Relaxed crystal structures

Li2Fe3SbO8 (P63mc), relaxed in r2SCAN+U:
{"group": "P6_3mc", "cell": {"a": 5.939, "c": 9.628}, "sites": [["Li", "2a", 0, 0, 0], ["Li", "2b", "1/3", "2/3", 0.0848], ["Fe", "6c", 0.1704, 0.8296, 0.7752], ["Sb", "2b", "1/3", "2/3", 0.5014], ["O", "2a", 0, 0, 0.187], ["O", "2b", "1/3", "2/3", 0.8831], ["O", "6c", 0.1681, 0.8319, 0.3939], ["O", "6c", 0.4813, 0.5187, 0.6412]]}

Y3Fe2Ga3O12 (Ia-3d), relaxed in r2SCAN+U:
{"group": "Ia-3d", "cell": {"a": 12.343}, "sites": [["Y", "24c", 0.125, 0, 0.25], ["Fe", "16a", 0, 0, 0], ["Ga", "24d", 0.375, 0, 0.25], ["O", "96h", 0.0278, 0.0569, 0.6517]]}

NaBi2FeO6 (R3), relaxed in r2SCAN+U:
{"group": "R3", "cell": {"a": 5.513, "c": 15.375}, "sites": [["Na", "3a", 0, 0, 0], ["Bi", "3a", 0, 0, 0.2116], ["Bi", "3a", 0, 0, 0.7246], ["Fe", "3a", 0, 0, 0.5183], ["O", "9b", 0.0085, 0.3866, 0.7901], ["O", "9b", 0.0633, 0.7002, 0.2749]]}

NaBi2FeO6 (P21), relaxed in r2SCAN+U:
{"group": "P2_1", "cell": {"a": 5.584, "b": 5.642, "c": 8.059, "beta": 89.84}, "sites": [["Na", "2a", 0.7548, 0.03, -0.0024], ["Bi", "2a", 0.757, 0.9428, 0.5105], ["Bi", "2a", 0.2524, 0.005, 0.7651], ["Fe", "2a", 0.743, 0.497, 0.7621], ["O", "2a", 0.8368, 0.4596, 0.9903], ["O", "2a", 0.6614, 0.5367, 0.5001], ["O", "2a", 0.4362, 0.329, 0.7817], ["O", "2a", 0.0276, 0.7216, 0.6902], ["O", "2a", 0.9519, 0.2233, 0.6943], ["O", "2a", 0.5762, 0.819, 0.7744]]}
